Relaxed point defects in CdCN2 (I-42d)

Each is one defect in a periodic cell, named by the atoms that it adds and removes. Nearby atoms may have rearranged, and its site needn't be the most stable one. Unless it was free, the lattice is the bulk crystal's, which may come from another functional.

One N vacancy (C12Cd12N23, charge +1), loosely relaxed in r2SCAN:
47
Lattice="0 9.6913 0 -9.6913 0 0 -4.8457 4.8457 8.5378" pbc="T T T"
N -7.826 5.728 0.305
N -1.771 3.986 0.437
C -4.26 7.133 0.54
C -5.529 2.416 0.666
Cd -10.109 2.231 0.838
Cd -9.258 7.424 0.77
N -1.869 10.267 1.067
N -7.911 9.167 1.163
N -4.275 6.468 1.58
N -5.558 3.004 1.747
Cd -6.856 4.727 1.939
Cd -2.406 5.281 2.075
C -2.49 10.314 2.126
C -7.193 9.064 2.158
N -10.451 6.718 2.475
N -9.273 2.601 2.875
N -6.477 8.931 3.14
N -3.096 10.388 3.191
Cd -4.408 2.484 3.543
Cd -5.088 7.158 3.495
C -10.477 7.288 3.562
N -3.161 4.31 3.898
N -6.558 5.511 3.921
C -9.412 2.513 4.034
N -10.528 7.852 4.654
C -7.25 5.476 4.934
C -12.242 4.302 4.967
Cd -12.186 9.295 4.995
Cd -6.406 9.598 5.199
N -4.4 8.083 5.413
N -5.414 11.526 5.384
N -11.624 4.257 6.024
N -7.931 5.457 5.953
Cd -10.128 12.271 6.148
Cd -9.251 7.233 6.328
C -5.466 12.155 6.439
C -4.286 7.42 6.461
N -11.521 10.561 6.668
N -7.697 8.801 6.764
N -13.844 6.788 7.492
N -5.534 12.794 7.481
Cd -12.14 5.321 7.843
C -12.09 10.558 7.752
Cd -7.35 14.065 7.787
C -7.166 8.825 7.877
N -9.066 12.628 8.041
N -10.379 6.668 8.134

One Cd vacancy (C12Cd11N24, charge -2), loosely relaxed in r2SCAN:
47
Lattice="0 9.6913 0 -9.6913 0 0 -4.8457 4.8457 8.5378" pbc="T T T"
N -1.715 4.584 0.186
N -7.815 5.644 0.443
C -5.629 2.419 0.71
Cd -9.361 7.249 0.709
C -4.05 7.276 0.715
N -7.823 8.866 0.968
N -1.713 9.975 1.22
N -5.633 3.028 1.777
N -4.031 6.673 1.785
C -7.232 8.948 2.037
Cd -2.282 5.179 2.149
Cd -7.401 4.391 2.184
C -2.346 10.203 2.218
N -10.353 6.684 2.569
N -9.206 3.36 2.784
N -6.629 8.999 3.107
N -2.96 10.444 3.284
Cd -4.359 2.418 3.478
Cd -5.197 7.314 3.531
C -10.387 7.267 3.646
C -9.127 2.546 3.672
N -3.056 4.198 3.942
N -6.61 5.58 3.924
N -9.105 11.387 4.586
N -10.452 7.827 4.737
Cd -7.329 10.099 4.883
C -12.096 4.152 4.984
C -7.244 5.531 4.972
Cd -12.164 9.271 5.068
N -5.61 11.54 5.221
N -4.272 8.009 5.383
N -11.47 4.105 6.036
N -7.902 5.477 6.009
C -4.287 7.166 6.303
C -5.541 12.106 6.308
Cd -10.048 12.084 6.436
Cd -9.209 7.26 6.478
N -7.792 8.915 6.661
N -11.454 10.37 6.849
N -4.358 6.365 7.202
N -5.502 12.695 7.383
C -7.189 9.178 7.726
Cd -7.12 4.51 7.812
Cd -12.255 5.296 7.771
C -12.063 10.418 7.915
N -10.494 6.657 8.18
N -8.882 12.727 8.182

One Cd vacancy (C12Cd11N24, charge -1, atomic moments summing to 0.7 μB), loosely relaxed in r2SCAN:
47
Lattice="0 9.6913 0 -9.6913 0 0 -4.8457 4.8457 8.5378" pbc="T T T"
N -1.719 4.58 0.193
N -7.819 5.635 0.438
C -5.646 2.425 0.713
Cd -9.35 7.254 0.708
C -4.001 7.261 0.712
N -7.834 8.889 0.988
N -1.726 9.97 1.211
N -5.657 3.026 1.784
N -3.981 6.658 1.784
C -7.234 8.963 2.05
Cd -7.432 4.388 2.188
Cd -2.243 5.158 2.182
C -2.354 10.206 2.214
N -10.344 6.68 2.569
N -9.253 3.367 2.779
N -6.619 9.005 3.115
N -2.963 10.449 3.278
Cd -4.389 2.415 3.496
Cd -5.214 7.296 3.491
C -10.377 7.278 3.637
C -9.157 2.564 3.675
N -3.052 4.164 3.947
N -6.62 5.585 3.908
N -9.115 11.425 4.605
N -10.434 7.86 4.717
Cd -7.348 10.124 4.866
C -12.107 4.14 4.999
C -7.244 5.558 4.962
Cd -12.144 9.287 5.07
N -5.593 11.498 5.242
N -4.217 7.937 5.339
N -7.887 5.527 6.01
N -11.49 4.114 6.057
C -4.283 7.131 6.284
C -5.531 12.083 6.32
Cd -9.233 7.266 6.463
Cd -10.066 12.105 6.462
N -7.801 8.932 6.668
N -11.445 10.37 6.851
N -4.384 6.344 7.196
N -5.494 12.687 7.386
C -7.196 9.185 7.73
Cd -7.093 4.512 7.776
Cd -12.262 5.298 7.794
C -12.063 10.412 7.914
N -10.507 6.672 8.178
N -8.833 12.709 8.179

One interstitial N atom (C12Cd12N25, charge +1), loosely relaxed in r2SCAN:
49
Lattice="0 9.6913 0 -9.6913 0 0 -4.8457 4.8457 8.5378" pbc="T T T"
N -7.932 5.334 0.243
N -1.748 4.207 0.447
Cd -0.417 2.433 0.656
C -5.62 2.478 0.729
Cd -8.99 7.224 0.803
C -4.107 7.154 0.854
N -1.84 0.765 1.089
N -7.688 8.997 1.077
N -5.676 3.07 1.803
N -4.086 6.643 1.969
Cd -7.485 4.283 2.144
C -7.02 9.247 2.075
C -2.45 10.473 2.153
Cd -2.293 5.264 2.307
N -10.32 6.749 2.487
N -9.145 2.915 2.568
N -6.318 9.502 3.051
N -3.065 10.511 3.211
Cd -4.512 2.497 3.534
N -7.217 5.938 3.489
C -10.298 7.387 3.54
C -9.106 2.275 3.613
Cd -5.031 7.759 3.587
N -2.991 4.092 3.994
C -6.974 6.746 4.302
N -10.314 8.041 4.572
N -9.046 11.337 4.667
Cd -12.018 9.461 4.943
Cd -7.156 10.15 4.982
C -12.121 3.977 5.078
N -8.887 4.72 5.445
N -5.475 11.59 5.399
N -4.008 8.125 5.459
N -11.582 3.843 6.177
N -8.463 5.142 6.388
C -4.048 7.413 6.454
Cd -10.081 11.913 6.521
C -5.4 12.153 6.48
Cd -9.632 8.071 6.637
N -7.796 9.195 6.851
N -11.161 9.974 6.94
N -13.77 6.707 7.459
N -5.334 12.721 7.572
Cd -12.079 5.267 7.766
C -7.193 9.137 7.922
C -11.981 10.081 7.867
N -10.425 6.752 8.176
Cd -7.107 13.75 8.235
N -8.917 12.525 8.276

One interstitial N atom (C12Cd12N25, charge +3), loosely relaxed in r2SCAN:
49
Lattice="0 9.6913 0 -9.6913 0 0 -4.8457 4.8457 8.5378" pbc="T T T"
N -1.853 4.353 0.053
N -7.823 5.341 0.086
Cd -10.052 2.632 0.669
Cd -9.328 7.069 0.663
C -5.53 2.348 0.781
C -4.175 7.338 0.801
N -1.772 0.988 1.084
N -7.89 8.698 1.07
N -5.436 3 1.825
N -4.298 6.669 1.831
C -7.365 8.804 2.175
C -2.313 10.575 2.182
Cd -7.067 4.355 2.327
Cd -2.637 5.333 2.31
N -10.394 6.419 2.43
N -9.019 3.301 2.463
N -6.827 8.88 3.276
N -2.865 10.493 3.275
C -9.136 2.646 3.494
C -10.266 7.055 3.473
Cd -4.434 2.317 3.694
Cd -5.257 7.371 3.715
N -3.026 4.077 4.03
N -6.633 5.591 4.06
N -10.155 7.694 4.524
N -9.238 11.683 4.538
Cd -11.775 9.156 4.769
Cd -7.608 10.228 4.767
C -12.051 4.306 5.025
C -7.319 5.368 5.043
N -3.887 7.96 5.332
N -5.822 11.464 5.314
N -11.368 4.536 6.036
N -8.017 5.138 6.044
Cd -9.769 6.482 6.274
Cd -9.601 12.901 6.295
C -4.009 7.371 6.404
C -5.68 12.045 6.388
N -8.591 9.514 6.989
N -10.802 9.834 7.003
N -13.826 6.769 7.467
N -5.538 12.644 7.451
N -9.687 9.71 7.694
C -7.598 9.353 7.857
C -11.783 10.026 7.875
Cd -12.329 5.208 7.985
Cd -7.057 14.165 8.005
N -10.503 6.551 8.289
N -8.872 12.84 8.319

One interstitial N atom (C12Cd12N25, charge -1), loosely relaxed in r2SCAN:
49
Lattice="0 9.6913 0 -9.6913 0 0 -4.8457 4.8457 8.5378" pbc="T T T"
N -1.791 4.092 0.34
N -4.4 1.155 0.386
N -7.886 5.654 0.353
Cd -10.089 2.381 0.735
C -4.129 7.182 0.655
Cd -9.327 7.387 0.655
C -5.116 2.195 0.753
N -7.85 9.014 1.071
N -1.514 10.23 1.276
N -5.36 3.012 1.71
N -4.154 6.611 1.746
Cd -7.069 4.325 1.955
Cd -2.442 5.227 2.115
C -7.258 9.014 2.144
C -2.198 10.372 2.288
N -10.454 6.681 2.41
N -8.917 3.085 2.455
N -6.665 8.977 3.221
N -2.884 10.507 3.296
C -8.933 2.474 3.518
Cd -5.318 7.204 3.497
C -10.421 7.321 3.455
Cd -4.376 2.466 3.567
N -6.656 5.458 3.849
N -3.02 4.235 3.96
N -10.4 7.965 4.499
N -8.927 11.552 4.584
C -7.282 5.51 4.908
C -12.108 4.187 5.025
Cd -12.159 9.249 5.021
Cd -7.174 10.2 4.97
N -4.218 7.893 5.296
N -5.519 11.63 5.379
N -7.901 5.588 5.965
N -11.528 4.112 6.106
Cd -9.255 7.35 6.267
Cd -10.106 12.11 6.346
C -4.23 7.278 6.363
C -5.58 12.282 6.424
N -7.793 8.998 6.712
N -11.496 10.39 6.769
N -4.219 6.665 7.422
N -5.655 12.923 7.465
C -7.219 8.978 7.796
C -12.123 10.442 7.825
Cd -12.131 5.338 7.852
Cd -7.484 4.666 7.966
N -10.45 6.762 7.993
N -8.908 12.586 8.107

One interstitial N atom (C12Cd12N25, charge -3), loosely relaxed in r2SCAN:
49
Lattice="0 9.6913 0 -9.6913 0 0 -4.8457 4.8457 8.5378" pbc="T T T"
N -1.759 3.824 0.473
N -7.898 5.878 0.48
Cd -9.906 2.185 0.809
C -5.336 2.466 0.775
C -4.354 7.226 0.776
Cd -9.464 7.493 0.817
N -7.958 9.2 1.015
N -1.722 10.174 1.015
N -5.314 3.121 1.822
N -4.357 6.571 1.823
Cd -7.026 4.619 2.02
Cd -2.655 5.062 2.027
C -7.305 9.196 2.062
C -2.377 10.187 2.061
N -8.663 3.082 2.356
N -10.725 6.631 2.363
N -6.674 9.215 3.116
N -3.007 10.175 3.114
C -8.681 2.89 3.591
C -10.71 6.808 3.6
Cd -4.371 2.174 3.668
Cd -5.327 7.51 3.656
N -2.983 3.944 3.933
N -6.696 5.726 3.939
N -8.613 2.739 4.793
N -10.789 6.947 4.803
C -12.061 3.99 5.003
C -7.317 5.688 5.004
Cd -11.72 9.204 5.006
Cd -7.672 10.173 5.01
N -3.979 7.933 5.315
N -5.73 11.459 5.312
N -9.699 9.678 5.685
N -11.457 3.962 6.066
N -7.931 5.714 6.062
C -4 7.314 6.37
Cd -9.208 7.662 6.366
Cd -10.171 11.71 6.362
C -5.701 12.058 6.378
N -6.963 8.6 6.576
N -12.442 10.771 6.575
N -13.651 6.689 7.433
N -5.747 12.664 7.451
Cd -11.868 5.318 7.716
Cd -7.515 14.055 7.716
C -6.805 8.679 7.777
C -12.574 10.702 7.78
N -10.18 6.685 8.258
N -9.22 12.705 8.263

One interstitial N atom (C12Cd12N25, charge +2, atomic moments summing to 0.7 μB), loosely relaxed in r2SCAN:
49
Lattice="0 9.6913 0 -9.6913 0 0 -4.8457 4.8457 8.5378" pbc="T T T"
N -1.913 4.292 0.096
N -7.818 5.323 0.117
Cd -9.241 7.042 0.624
Cd -0.423 2.649 0.656
C -5.511 2.329 0.787
C -4.181 7.396 0.819
N -1.752 0.937 1.122
N -7.897 8.745 1.099
N -5.439 2.971 1.836
N -4.272 6.726 1.849
Cd -7.081 4.379 2.217
Cd -2.637 5.297 2.187
C -7.377 8.846 2.207
C -2.3 10.535 2.217
N -10.409 6.444 2.388
N -9.012 3.259 2.454
N -6.846 8.915 3.313
N -2.852 10.465 3.312
C -10.277 7.058 3.442
C -9.125 2.633 3.503
Cd -4.416 2.304 3.687
Cd -5.277 7.391 3.711
N -3.015 4.089 3.983
N -6.644 5.581 4.011
N -10.157 7.686 4.497
N -9.225 11.693 4.56
Cd -11.755 9.183 4.873
Cd -7.63 10.185 4.884
C -12.058 4.31 4.995
C -7.31 5.371 5.014
N -3.894 7.943 5.345
N -5.813 11.472 5.32
N -11.393 4.528 6.021
N -7.99 5.161 6.034
Cd -9.702 6.579 6.296
Cd -9.641 12.872 6.33
C -4.023 7.35 6.414
C -5.663 12.057 6.39
N -8.565 9.444 6.953
N -10.867 9.816 6.979
N -13.843 6.743 7.476
N -5.515 12.661 7.452
N -9.68 9.825 7.716
C -7.617 9.265 7.819
C -11.81 10.021 7.838
Cd -12.309 5.216 7.973
Cd -7.045 14.173 7.994
N -10.472 6.523 8.296
N -8.901 12.918 8.344

One interstitial N atom (C12Cd12N25, charge -2, atomic moments summing to 0.6 μB), loosely relaxed in r2SCAN:
49
Lattice="0 9.6913 0 -9.6913 0 0 -4.8457 4.8457 8.5378" pbc="T T T"
N -1.785 3.813 0.528
N -7.883 5.878 0.519
C -5.338 2.49 0.706
C -4.348 7.201 0.713
Cd -9.946 2.17 0.811
Cd -9.432 7.506 0.805
N -7.938 9.21 1.055
N -1.742 10.153 1.055
N -5.305 3.095 1.78
N -4.365 6.591 1.784
Cd -7.011 4.585 2.024
Cd -2.669 5.092 2.033
C -7.326 9.194 2.125
C -2.348 10.18 2.129
N -8.662 3.061 2.312
N -10.724 6.644 2.319
N -6.729 9.181 3.198
N -2.935 10.205 3.207
C -8.661 2.811 3.531
C -10.73 6.892 3.536
Cd -4.351 2.211 3.634
Cd -5.342 7.461 3.621
N -3.025 4.013 3.942
N -6.654 5.657 3.937
N -10.825 7.1 4.734
N -8.578 12.293 4.729
C -12.09 4.071 5.001
C -7.287 5.609 4.992
Cd -11.85 9.174 5.116
Cd -7.543 10.206 5.109
N -4.082 7.927 5.339
N -5.639 11.462 5.327
N -9.685 9.691 5.677
N -7.923 5.622 6.038
N -11.461 4.064 6.05
Cd -9.175 7.534 6.257
Cd -10.204 11.836 6.268
C -4.085 7.286 6.382
C -5.622 12.086 6.38
N -12.299 10.81 6.635
N -7.117 8.57 6.655
N -13.72 6.65 7.435
N -5.673 12.709 7.441
Cd -7.47 14.038 7.745
Cd -11.914 5.341 7.751
C -12.495 10.724 7.835
C -6.896 8.656 7.851
N -10.216 6.75 8.164
N -9.182 12.643 8.177

One interstitial Cd atom (C12Cd13N24, charge +2), loosely relaxed in r2SCAN:
49
Lattice="0 9.6913 0 -9.6913 0 0 -4.8457 4.8457 8.5378" pbc="T T T"
N -7.775 5.511 0.27
N -1.828 4.086 0.391
C -5.548 2.476 0.645
C -4.19 7.366 0.667
Cd -0.493 2.35 0.842
Cd -9.185 7.205 0.751
N -1.8 10.287 1.107
N -7.978 8.996 1.181
N -5.4 3.159 1.655
N -4.14 6.703 1.697
Cd -2.449 5.362 2.024
Cd -7.261 4.298 2.075
C -2.453 10.345 2.142
C -7.28 8.984 2.194
N -8.921 2.904 2.54
N -10.413 6.75 2.532
N -6.597 8.906 3.201
N -3.097 10.452 3.183
Cd -4.323 2.612 3.444
Cd -5.298 7.076 3.475
C -9.055 2.335 3.62
C -10.47 7.334 3.592
N -3.043 4.407 3.933
N -6.641 5.389 3.887
N -10.591 7.861 4.72
N -9.186 11.494 4.717
C -7.296 5.345 4.919
C -12.111 4.5 4.969
Cd -12.463 9.344 4.992
Cd -6.233 9.755 5.139
N -4.513 8.042 5.378
N -5.123 11.585 5.363
Cd -9.445 9.537 5.676
N -11.469 4.595 6.033
N -7.939 5.277 5.964
Cd -9.796 6.33 6.222
C -4.441 7.36 6.419
C -5.255 12.188 6.426
Cd -10.226 12.483 6.411
N -7.628 8.986 6.671
N -11.374 10.413 6.685
N -4.384 6.69 7.426
N -5.373 12.787 7.488
C -7.187 8.981 7.819
C -11.986 10.363 7.769
Cd -7.165 14.066 7.822
Cd -12.416 5.325 7.971
N -10.616 6.671 8.172
N -9.046 12.877 8.175

One interstitial Cd atom (C12Cd13N24, charge +1, atomic moments summing to 0.5 μB), loosely relaxed in r2SCAN:
49
Lattice="0 9.6913 0 -9.6913 0 0 -4.8457 4.8457 8.5378" pbc="T T T"
N -7.792 5.497 0.271
N -1.817 4.054 0.411
C -5.522 2.448 0.661
Cd -9.167 7.212 0.727
C -4.212 7.362 0.661
Cd -10.174 2.333 0.875
N -1.793 10.272 1.139
N -7.991 9.028 1.19
N -5.385 3.167 1.648
N -4.18 6.674 1.676
Cd -2.466 5.36 2.008
Cd -7.247 4.303 2.072
C -7.273 9.01 2.188
C -2.478 10.339 2.152
N -8.884 2.887 2.547
N -10.407 6.71 2.478
N -6.568 8.932 3.178
N -3.145 10.441 3.179
Cd -4.32 2.633 3.453
Cd -5.298 7.076 3.483
C -10.475 7.31 3.53
C -9.007 2.332 3.636
N -3.066 4.433 3.939
N -6.619 5.371 3.896
N -10.608 7.85 4.65
N -9.123 11.504 4.741
C -7.272 5.33 4.931
C -12.113 4.53 4.964
Cd -12.459 9.302 4.982
Cd -6.266 9.764 5.151
N -5.178 11.627 5.346
N -4.562 8.049 5.41
Cd -9.467 9.523 5.687
N -11.45 4.63 6.012
N -7.919 5.277 5.972
Cd -9.766 6.39 6.207
C -4.481 7.358 6.442
C -5.269 12.233 6.41
Cd -10.242 12.486 6.405
N -7.623 8.947 6.692
N -11.394 10.44 6.684
N -4.401 6.676 7.441
N -5.347 12.839 7.472
C -7.175 8.944 7.837
C -12 10.372 7.77
Cd -7.17 14.068 7.84
Cd -12.399 5.325 7.955
N -10.563 6.605 8.209
N -9.057 12.893 8.184

One interstitial C atom (C13Cd12N24, charge +4), loosely relaxed in r2SCAN:
49
Lattice="0 9.6913 0 -9.6913 0 0 -4.8457 4.8457 8.5378" pbc="T T T"
N -1.696 4.364 0.161
N -7.971 5.307 0.179
C -5.519 2.438 0.732
Cd -10.017 2.491 0.664
Cd -9.367 7.172 0.662
C -4.202 7.204 0.727
N -1.857 0.999 1.014
N -7.828 8.658 1.003
N -5.435 3.143 1.745
N -4.316 6.465 1.715
C -7.283 8.73 2.098
C -2.411 10.625 2.105
Cd -7.207 4.246 2.346
Cd -2.515 5.383 2.324
N -9.113 3.139 2.531
N -10.332 6.558 2.498
N -6.721 8.767 3.189
N -2.98 10.587 3.192
C -10.264 7.217 3.532
C -9.162 2.457 3.552
Cd -4.425 2.514 3.619
Cd -5.295 7.129 3.61
N -3.033 4.181 4.048
N -6.647 5.439 4.066
N -10.236 7.869 4.585
Cd -12.092 9.071 4.551
Cd -7.331 10.268 4.551
N -9.18 11.481 4.596
C -12.026 4.355 5.029
C -7.356 5.279 5.043
N -4.026 7.832 5.274
N -5.729 11.539 5.259
N -11.309 4.546 6.025
N -8.083 5.097 6.035
Cd -9.815 6.474 6.211
Cd -9.574 12.879 6.229
C -4.052 7.284 6.373
C -5.664 12.082 6.359
N -8.458 9.528 7.17
N -10.849 9.856 7.262
C -9.652 9.692 7.358
N -5.6 12.641 7.447
N -13.777 6.727 7.463
Cd -12.246 5.209 7.962
C -7.458 9.354 7.981
C -11.874 10.021 8.033
Cd -7.145 14.15 7.984
N -10.474 6.611 8.259
N -8.92 12.753 8.276

One interstitial C atom (C13Cd12N24, charge +3, atomic moments summing to 0.6 μB), loosely relaxed in r2SCAN:
49
Lattice="0 9.6913 0 -9.6913 0 0 -4.8457 4.8457 8.5378" pbc="T T T"
N -1.834 4.324 0.109
N -7.85 5.337 0.119
Cd -9.321 7.093 0.65
C -5.503 2.372 0.748
Cd -0.378 2.561 0.65
C -4.223 7.272 0.76
N -1.811 0.949 1.077
N -7.868 8.696 1.062
N -5.418 3.057 1.772
N -4.331 6.565 1.768
C -7.336 8.778 2.166
C -2.351 10.571 2.178
Cd -7.132 4.332 2.268
Cd -2.581 5.326 2.258
N -9.043 3.229 2.448
N -10.39 6.475 2.432
N -6.792 8.827 3.266
N -2.899 10.53 3.275
C -9.132 2.571 3.481
C -10.282 7.11 3.477
Cd -4.442 2.4 3.663
Cd -5.263 7.258 3.679
N -3.033 4.137 4.021
N -6.644 5.504 4.045
N -10.194 7.744 4.534
N -9.206 11.61 4.528
Cd -11.877 9.148 4.748
Cd -7.519 10.208 4.739
C -12.046 4.337 5.014
C -7.337 5.305 5.028
N -3.93 7.897 5.309
N -5.784 11.49 5.296
N -11.352 4.54 6.023
N -8.043 5.097 6.029
Cd -9.775 6.468 6.239
Cd -9.618 12.867 6.254
C -4.021 7.319 6.391
C -5.674 12.055 6.381
N -8.493 9.516 6.984
N -10.881 9.846 6.995
N -13.804 6.732 7.465
C -9.685 9.679 7.508
N -5.569 12.634 7.459
C -7.547 9.331 7.873
C -11.825 10.027 7.885
Cd -12.279 5.204 7.993
Cd -7.118 14.132 8.008
N -10.462 6.545 8.273
N -8.939 12.806 8.297

N in place of one Cd atom (C12Cd11N25, charge -3), loosely relaxed in r2SCAN:
48
Lattice="0 9.6913 0 -9.6913 0 0 -4.8457 4.8457 8.5378" pbc="T T T"
N -1.436 5.106 0.06
N -7.855 5.55 0.364
Cd -9.555 7.048 0.621
C -5.827 2.398 0.705
C -3.948 7.161 0.696
N -2.488 1.337 0.781
N -2.852 2.462 0.817
N -7.926 8.739 1.023
N -4.012 6.536 1.737
N -5.889 2.919 1.816
C -7.294 8.806 2.07
Cd -7.522 4.421 2.221
Cd -1.686 4.515 2.196
C -2.128 9.889 2.446
N -9.409 3.331 2.707
N -10.107 6.432 2.693
N -6.647 8.839 3.12
Cd -4.14 2.523 3.263
N -2.807 10.315 3.373
Cd -5.109 7.15 3.484
C -9.216 2.53 3.613
C -10.205 7.055 3.743
N -6.655 5.554 3.912
N -2.943 4.346 4.064
N -9.025 11.415 4.529
N -10.318 7.652 4.814
Cd -7.122 10.197 4.784
C -7.276 5.628 4.973
C -12.027 4.137 5.112
Cd -12.076 9.019 5.098
N -5.482 11.699 5.105
N -4.269 7.906 5.366
N -7.878 5.683 6.038
N -11.431 3.929 6.171
C -5.436 12.271 6.192
C -4.268 7.116 6.341
Cd -9.947 11.929 6.485
Cd -9.064 7.49 6.691
N -7.754 9.299 6.736
N -11.348 10.181 6.866
N -4.303 6.383 7.301
N -5.38 12.866 7.271
C -7.016 9.603 7.698
Cd -7.103 4.513 7.826
Cd -12.279 5.15 7.82
C -12.032 10.28 7.886
N -10.601 6.697 8.139
N -8.692 12.617 8.152

Cd in place of one N atom (C12Cd13N23, charge +1), loosely relaxed in r2SCAN:
48
Lattice="0 9.6913 0 -9.6913 0 0 -4.8457 4.8457 8.5378" pbc="T T T"
N -1.805 4.128 0.336
N -7.74 5.611 0.264
C -4.228 7.228 0.547
C -5.607 2.333 0.743
Cd -10.108 2.508 0.844
Cd -9.216 7.22 0.774
N -7.808 8.953 1.165
N -1.683 10.366 1.215
N -4.266 6.579 1.589
N -5.699 2.911 1.826
Cd -7.097 4.569 2.065
Cd -2.549 5.246 2.063
C -6.951 8.951 2.058
C -2.388 10.4 2.235
N -10.468 6.588 2.479
N -9.177 3.402 2.819
N -6.198 9.014 3.015
Cd -9.359 9.832 3.288
N -3.021 10.429 3.279
Cd -4.53 2.389 3.603
C -10.526 7.097 3.596
Cd -5.09 7.145 3.565
N -3.254 4.22 3.882
N -6.637 5.585 3.931
C -9.42 3.165 3.951
N -10.597 7.651 4.696
Cd -7.137 9.897 4.897
C -12.334 4.263 4.951
C -7.245 5.501 4.995
Cd -12.146 9.248 5.083
N -4.202 7.898 5.448
N -5.667 11.491 5.404
N -11.707 4.263 6.003
N -7.869 5.432 6.049
Cd -10.086 12.408 6.135
Cd -9.295 7.143 6.402
C -4.175 7.335 6.541
C -5.593 12.084 6.479
N -7.776 8.771 6.699
N -11.387 10.595 6.656
N -5.533 12.696 7.541
N -13.807 6.774 7.632
C -11.972 10.524 7.737
C -7.221 8.88 7.787
Cd -12.182 5.251 7.875
Cd -7.237 14.119 7.915
N -9.009 12.728 8.045
N -10.395 6.58 8.215

Cd in place of one N atom (C12Cd13N23, charge +3), loosely relaxed in r2SCAN:
48
Lattice="0 9.6913 0 -9.6913 0 0 -4.8457 4.8457 8.5378" pbc="T T T"
N -1.938 4.298 0.171
N -8.069 5.343 0.262
Cd -0.705 2.504 0.624
C -5.653 2.477 0.685
Cd -9.203 7.251 0.654
C -4.155 7.332 0.718
N -7.677 8.861 1.048
N -1.898 0.749 1.103
N -5.674 3.038 1.775
N -4.104 6.754 1.796
Cd -2.391 5.384 2.029
Cd -7.392 4.362 2.096
C -7.265 8.898 2.199
C -2.525 10.423 2.16
N -10.321 6.72 2.502
N -9.157 2.782 2.62
N -3.151 10.431 3.218
N -6.922 8.847 3.391
C -9.119 1.988 3.48
Cd -4.393 2.626 3.478
Cd -5.347 6.999 3.514
C -10.286 7.399 3.501
N -2.963 4.288 3.818
N -6.786 5.404 3.891
N -10.263 8.097 4.545
Cd -8.773 9.784 4.524
C -12.11 4.303 4.914
Cd -12.202 9.251 4.93
C -7.359 5.474 4.977
Cd -5.86 9.621 5.24
N -4.348 7.957 5.343
N -5.333 11.677 5.363
N -11.563 4.318 6.017
N -7.907 5.557 6.068
Cd -9.322 7.175 6.431
C -4.306 7.343 6.433
C -5.391 12.281 6.433
N -7.83 9.084 6.479
Cd -10.508 12.278 6.739
N -11.551 10.332 6.752
N -13.937 6.748 7.486
N -5.452 12.905 7.484
C -7.337 9.154 7.616
C -12.224 10.243 7.786
Cd -12.233 5.339 7.866
Cd -7.278 14.127 7.851
N -10.54 6.754 8.137
N -8.992 12.751 8.169

Cd in place of one N atom (C12Cd13N23, charge +2, atomic moments summing to 0.5 μB), loosely relaxed in r2SCAN:
48
Lattice="0 9.6913 0 -9.6913 0 0 -4.8457 4.8457 8.5378" pbc="T T T"
N -1.849 4.226 0.209
N -8.136 5.523 0.423
Cd -0.622 2.377 0.561
C -5.544 2.518 0.669
C -4.241 7.285 0.739
Cd -9.311 7.418 0.709
N -1.957 0.736 1.056
N -7.851 9.037 1.113
N -5.56 3.114 1.74
N -4.094 6.587 1.736
Cd -7.319 4.401 2.085
Cd -2.283 5.375 2.061
C -2.551 10.442 2.133
C -7.24 8.893 2.171
N -8.911 2.702 2.369
N -10.393 6.875 2.581
C -8.818 1.769 3.076
N -6.676 8.691 3.239
N -3.147 10.482 3.204
Cd -4.401 2.665 3.526
Cd -5.279 6.892 3.491
C -10.33 7.558 3.578
N -2.933 4.299 3.849
N -6.653 5.248 3.971
N -10.29 8.245 4.625
C -12.076 4.281 4.949
Cd -9.06 10.209 4.931
C -7.304 5.399 5.002
Cd -12.302 9.317 4.962
Cd -6.025 9.584 5.104
N -4.393 7.947 5.313
N -5.372 11.609 5.357
N -11.53 4.241 6.047
N -7.926 5.546 6.046
Cd -9.276 7.234 6.373
C -4.281 7.312 6.382
C -5.516 12.195 6.431
N -7.775 9.044 6.531
Cd -10.368 12.138 6.553
N -11.794 10.37 6.808
N -13.848 6.692 7.416
N -5.661 12.791 7.488
C -7.257 9.097 7.661
Cd -12.089 5.32 7.886
C -12.383 10.345 7.884
Cd -7.445 14.083 7.858
N -10.422 6.767 8.134
N -9.22 12.831 8.279

C in place of one N atom (C13Cd12N23, charge -1), loosely relaxed in r2SCAN:
48
Lattice="0 9.6913 0 -9.6913 0 0 -4.8457 4.8457 8.5378" pbc="T T T"
N -1.812 4.138 0.341
N -7.835 5.649 0.412
Cd -0.439 2.397 0.708
C -5.512 2.454 0.727
Cd -9.268 7.302 0.728
C -4.222 7.28 0.741
N -1.833 0.671 1.029
N -7.888 9.005 1.107
N -5.501 3.067 1.789
N -4.159 6.629 1.782
Cd -2.432 5.227 2.123
C -2.436 10.357 2.098
Cd -7.271 4.424 2.162
C -7.239 8.991 2.152
N -9.003 3.12 2.393
N -10.44 6.674 2.483
N -6.607 8.969 3.202
N -3.048 10.369 3.163
C -9.018 2.482 3.474
Cd -4.419 2.398 3.582
Cd -5.244 7.249 3.578
C -10.417 7.255 3.565
N -3.052 4.139 3.929
N -6.615 5.536 3.943
N -10.424 7.837 4.644
C -9.029 11.517 4.576
Cd -7.386 10.204 4.914
C -12.158 4.173 5.012
C -7.248 5.526 4.994
Cd -12.065 9.349 4.977
N -4.075 7.885 5.326
N -5.461 11.399 5.386
N -7.879 5.541 6.047
N -11.573 4.165 6.088
Cd -10.07 12.159 6.316
Cd -9.24 7.25 6.407
C -4.124 7.265 6.384
C -5.502 12.038 6.429
N -7.78 8.886 6.699
N -11.498 10.415 6.804
N -13.846 6.64 7.439
N -5.578 12.667 7.487
C -7.233 8.952 7.793
Cd -7.314 14.044 7.806
Cd -12.114 5.287 7.87
C -12.1 10.441 7.869
N -10.399 6.691 8.197
N -9.123 12.781 8.243
